Relaxed structures: Pm-3m NdZn(100) on Pnma NiGe(001)

4 cells of NdZn(100) on 3 of NiGe(001), with [011] along [100]; the film is strained by +2.9% and −0.5% in the plane and −1.9% along its normal. The learned potential PET-MAD placed the film on the substrate, for up to three pairs of terminations. DFT then relaxed up to 6 Å on each side of the interface, with the rest of the substrate held and the rest of the film rigid, and the same atoms of each slab alone.

The interface (24 Ge, 16 Nd, 24 Ni and 16 Zn atoms), relaxed in r2SCAN+rVV10:
80
Lattice="0 5.3152 0 -10.2771 0 0 0 0 38.4" pbc="T T F"
Ge -9.416 1.619 6.517
Ge -5.99 1.619 6.517
Ge -2.564 1.619 6.517
Ni -7.705 0.124 7.067
Ni -4.279 0.124 7.067
Ni -0.854 0.124 7.067
Ni -7.705 2.711 7.646
Ni -4.279 2.711 7.646
Ni -0.854 2.711 7.646
Ge -9.418 4.287 8.169
Ge -5.992 4.287 8.169
Ge -2.566 4.287 8.169
Ge -7.705 1.052 9.275
Ge -4.279 1.052 9.275
Ge -0.853 1.052 9.275
Ni -9.419 2.647 9.846
Ni -5.994 2.647 9.846
Ni -2.568 2.647 9.846
Ni -9.418 5.281 10.494
Ni -5.992 5.281 10.494
Ni -2.567 5.281 10.494
Ge -7.707 3.677 11.127
Ge -4.281 3.677 11.127
Ge -0.856 3.677 11.127
Ge -9.469 1.632 12.119
Ge -5.987 1.616 12.132
Ge -2.526 1.636 12.113
Ni -7.774 0.03 12.741
Ni -4.203 0.025 12.742
Ni -0.867 5.313 12.831
Ni -7.744 2.684 13.338
Ni -4.234 2.668 13.359
Ni -0.864 2.655 13.457
Ge -5.985 4.279 13.826
Ge -9.428 4.267 14.128
Ge -2.569 4.264 14.148
Ge -7.822 1.144 15.062
Ge -4.215 1.088 15.082
Ge -0.862 0.974 15.182
Ni -5.987 2.598 15.371
Ni -9.565 2.64 15.835
Ni -2.468 2.635 15.851
Ni -6.067 5.262 15.967
Ni -9.254 5.229 16.361
Ni -2.706 5.241 16.369
Ge -7.512 3.58 16.831
Ge -4.5 3.66 16.836
Ge -0.853 3.948 17.113
Nd -5.94 1.308 18.337
Nd -0.843 1.268 18.395
Nd -8.908 3.891 19.261
Nd -3.049 3.872 19.256
Zn -5.973 3.919 20.555
Zn -8.56 1.236 20.747
Zn -3.353 1.22 20.76
Zn -0.839 4.012 21.177
Nd -5.964 1.261 22.266
Nd -0.82 1.317 22.523
Nd -8.401 3.925 22.679
Nd -3.532 3.92 22.686
Zn -8.534 1.279 24.349
Zn -3.396 1.279 24.349
Zn -5.965 3.936 24.349
Zn -0.826 3.936 24.349
Nd -5.965 1.279 26.14
Nd -0.826 1.279 26.14
Nd -8.534 3.936 26.14
Nd -3.396 3.936 26.14
Zn -8.53 1.28 28.03
Zn -3.391 1.28 28.03
Zn -5.96 3.938 28.03
Zn -0.822 3.938 28.03
Nd -5.961 1.271 29.917
Nd -0.822 1.271 29.917
Nd -8.53 3.928 29.917
Nd -3.392 3.928 29.917
Zn -8.527 1.272 31.624
Zn -3.388 1.272 31.624
Zn -5.958 3.929 31.624
Zn -0.819 3.929 31.624

The strained slab of Pm-3m NdZn(100) alone (16 Nd and 16 Zn atoms), relaxed in r2SCAN+rVV10:
32
Lattice="0 5.3152 0 -10.2771 0 0 0 0 25.92" pbc="T T F"
Nd -5.962 1.316 6.844
Nd -0.824 1.316 6.844
Nd -8.532 3.973 6.844
Nd -3.393 3.973 6.844
Zn -8.532 1.315 8.429
Zn -3.393 1.315 8.429
Zn -5.963 3.973 8.429
Zn -0.824 3.973 8.429
Nd -5.963 1.316 10.286
Nd -0.824 1.316 10.286
Nd -8.532 3.973 10.286
Nd -3.393 3.973 10.286
Zn -8.532 1.317 12.073
Zn -3.393 1.317 12.073
Zn -5.963 3.975 12.073
Zn -0.824 3.975 12.073
Nd -5.963 1.317 13.865
Nd -0.824 1.317 13.865
Nd -8.532 3.975 13.865
Nd -3.393 3.975 13.865
Zn -8.527 1.319 15.754
Zn -3.389 1.319 15.754
Zn -5.958 3.976 15.754
Zn -0.82 3.976 15.754
Nd -5.959 1.309 17.641
Nd -0.82 1.309 17.641
Nd -8.528 3.967 17.641
Nd -3.389 3.967 17.641
Zn -8.525 1.31 19.348
Zn -3.386 1.31 19.348
Zn -5.955 3.967 19.348
Zn -0.817 3.967 19.348

The interface (24 Ge, 16 Nd, 24 Ni and 16 Zn atoms), relaxed in r2SCAN+rVV10:
80
Lattice="0 5.3152 0 -10.2771 0 0 0 0 38.4" pbc="T T F"
Ge -9.416 1.619 7.05
Ge -5.99 1.619 7.05
Ge -2.564 1.619 7.05
Ni -7.705 0.124 7.6
Ni -4.279 0.124 7.6
Ni -0.854 0.124 7.6
Ni -7.705 2.711 8.18
Ni -4.279 2.711 8.18
Ni -0.854 2.711 8.18
Ge -9.418 4.287 8.702
Ge -5.992 4.287 8.702
Ge -2.566 4.287 8.702
Ge -7.705 1.052 9.808
Ge -4.279 1.052 9.808
Ge -0.853 1.052 9.808
Ni -9.419 2.647 10.379
Ni -5.994 2.647 10.379
Ni -2.568 2.647 10.379
Ni -9.418 5.281 11.027
Ni -5.992 5.281 11.027
Ni -2.567 5.281 11.027
Ge -7.707 3.677 11.66
Ge -4.281 3.677 11.66
Ge -0.856 3.677 11.66
Ge -5.982 1.637 12.647
Ge -2.575 1.632 12.647
Ge -9.423 1.629 12.666
Ni -7.677 0.023 13.289
Ni -4.289 0.008 13.284
Ni -0.874 0.027 13.285
Ni -7.694 2.686 13.902
Ni -4.273 2.679 13.939
Ni -0.878 2.687 13.917
Ge -9.419 4.308 14.53
Ge -5.995 4.245 14.627
Ge -2.563 4.29 14.614
Ge -4.283 0.93 15.521
Ge -7.637 1.12 15.621
Ge -0.898 1.119 15.644
Ni -9.418 2.664 16.137
Ni -5.776 2.618 16.341
Ni -2.77 2.644 16.258
Ni -9.39 0.001 16.706
Ni -6.05 5.182 16.842
Ni -2.522 5.229 16.853
Ge -7.745 3.657 17.488
Ge -0.777 3.753 17.485
Ge -4.223 3.744 17.905
Zn -4.343 1.017 18.137
Zn -6.811 1.589 18.544
Zn -1.956 1.779 18.482
Zn -9.163 5.076 19.108
Nd -9.501 2.362 20.007
Nd -6.39 4.534 20.13
Nd -1.96 4.683 20.125
Nd -4.196 2.114 20.811
Zn -9.297 5.044 21.814
Zn -7.001 1.795 21.968
Zn -1.513 1.921 22.144
Zn -4.192 4.762 22.322
Nd -9.338 2.057 23.92
Nd -4.2 2.057 23.92
Nd -6.769 4.715 23.92
Nd -1.63 4.715 23.92
Zn -6.769 2.057 25.712
Zn -1.63 2.057 25.712
Zn -9.338 4.715 25.712
Zn -4.2 4.715 25.712
Nd -9.341 2.052 27.563
Nd -4.202 2.052 27.563
Nd -6.772 4.71 27.563
Nd -1.633 4.71 27.563
Zn -6.767 2.053 29.51
Zn -1.629 2.053 29.51
Zn -9.336 4.71 29.51
Zn -4.198 4.71 29.51
Nd -9.337 2.046 31.21
Nd -4.198 2.046 31.21
Nd -6.768 4.704 31.21
Nd -1.629 4.704 31.21

The strained slab of Pm-3m NdZn(100) alone (16 Nd and 16 Zn atoms), relaxed in r2SCAN+rVV10:
32
Lattice="0 5.3152 0 -10.2771 0 0 0 0 25.92" pbc="T T F"
Zn -6.803 2.022 6.724
Zn -1.67 2.022 6.722
Zn -9.39 4.769 6.721
Zn -4.254 4.77 6.724
Nd -9.381 2.08 8.38
Nd -4.242 2.08 8.383
Nd -6.817 4.71 8.383
Nd -1.677 4.71 8.382
Zn -6.811 2.043 10.262
Zn -1.67 2.043 10.261
Zn -9.387 4.752 10.261
Zn -4.248 4.752 10.262
Nd -9.383 2.068 12.049
Nd -4.244 2.068 12.049
Nd -6.814 4.726 12.049
Nd -1.675 4.726 12.049
Zn -6.814 2.068 13.841
Zn -1.675 2.068 13.841
Zn -9.383 4.726 13.841
Zn -4.244 4.726 13.841
Nd -9.386 2.063 15.693
Nd -4.247 2.063 15.693
Nd -6.816 4.721 15.693
Nd -1.678 4.721 15.693
Zn -6.812 2.064 17.64
Zn -1.673 2.064 17.64
Zn -9.381 4.721 17.64
Zn -4.243 4.721 17.64
Nd -9.382 2.058 19.339
Nd -4.243 2.058 19.339
Nd -6.812 4.715 19.339
Nd -1.674 4.715 19.339
